Relaxed structures: InOCl on BiClTe

In the stack, the two sheets are strained by up to about 3% to share a cell.

The stack (Bi12Cl38In26O26Te12), relaxed in r2SCAN+rVV10:
114
Lattice="12.7472 0 0 -0.0085 14.7058 0 0 0 26.5646" pbc="T T F"
Cl -0.002 2.451 7.001
Cl 4.247 2.452 7
Cl 8.496 2.451 7
Cl 2.121 6.127 7
Cl 6.369 6.128 7.001
Cl 10.617 6.126 7
Cl -0.006 9.804 7
Cl 4.243 9.803 6.999
Cl 8.493 9.803 6.999
Cl 2.117 13.48 7
Cl 6.367 13.482 7
Cl 10.615 13.48 7
Bi 0 0.001 8.624
Bi 4.249 0.001 8.622
Bi 8.498 0 8.625
Bi 2.123 3.677 8.625
Bi 6.372 3.677 8.625
Bi 10.621 3.677 8.626
Bi -0.005 7.353 8.623
Bi 4.245 7.353 8.622
Bi 8.495 7.353 8.624
Bi 2.117 11.03 8.62
Bi 6.367 11.03 8.621
Bi 10.616 11.029 8.623
Te 2.128 1.223 10.392
Te 6.376 1.226 10.395
Te 10.624 1.223 10.397
Te 4.244 4.903 10.393
Te 8.495 4.903 10.398
Te 12.742 4.9 10.396
Te 2.116 8.577 10.381
Te 6.367 8.583 10.388
Te 10.615 8.577 10.392
Te -0.006 12.249 10.386
Te 4.246 12.256 10.38
Te 8.493 12.256 10.391
Cl 4.718 0.734 13.948
Cl 9.623 2.999 13.947
Cl 5.705 4.127 13.949
Cl 1.781 5.262 13.948
Cl 10.603 6.391 13.946
Cl 11.584 9.789 13.949
Cl 7.655 10.913 13.948
Cl 8.636 14.312 13.946
Cl 0.796 1.87 13.95
Cl 6.68 7.518 13.954
Cl 2.763 8.654 13.96
Cl 3.73 12.045 13.96
Cl 12.559 13.185 13.956
In 0.31 0.171 15.76
In 9.134 1.3 15.758
In 5.212 2.432 15.759
In 1.288 3.565 15.759
In 10.112 4.695 15.758
In 6.19 5.826 15.759
In 2.267 6.956 15.762
In 11.092 8.088 15.758
In 7.169 9.22 15.761
In 3.247 10.351 15.764
In 12.071 11.482 15.761
In 8.147 12.612 15.759
In 4.224 13.747 15.761
O 11.096 0.736 16.384
O 7.172 1.867 16.382
O 3.25 2.998 16.382
O 12.073 4.13 16.382
O 8.152 5.261 16.383
O 4.229 6.392 16.383
O 0.306 7.522 16.382
O 9.131 8.654 16.382
O 5.209 9.785 16.383
O 1.284 10.916 16.382
O 10.109 12.048 16.381
O 6.186 13.179 16.382
O 2.263 14.31 16.382
O 4.722 0.736 17.133
O 0.799 1.867 17.133
O 9.624 2.998 17.133
O 5.701 4.129 17.132
O 1.778 5.261 17.133
O 10.602 6.392 17.133
O 6.68 7.523 17.134
O 2.757 8.654 17.135
O 11.581 9.785 17.133
O 7.658 10.917 17.133
O 3.736 12.048 17.135
O 12.559 13.179 17.134
O 8.636 14.31 17.132
In 6.684 0.17 17.763
In 2.76 1.301 17.763
In 11.585 2.432 17.762
In 7.663 3.564 17.761
In 3.74 4.694 17.76
In 12.563 5.825 17.762
In 8.641 6.958 17.761
In 4.718 8.088 17.762
In 0.795 9.22 17.762
In 9.62 10.351 17.762
In 5.695 11.483 17.763
In 1.773 12.613 17.762
In 10.597 13.745 17.761
Cl 11.095 0.736 19.563
Cl 7.173 1.867 19.564
Cl 3.25 2.998 19.564
Cl 12.073 4.129 19.564
Cl 8.152 5.26 19.564
Cl 4.229 6.391 19.564
Cl 0.306 7.523 19.564
Cl 9.131 8.654 19.563
Cl 5.207 9.785 19.564
Cl 1.285 10.917 19.564
Cl 10.109 12.048 19.564
Cl 6.186 13.179 19.564
Cl 2.263 14.31 19.564
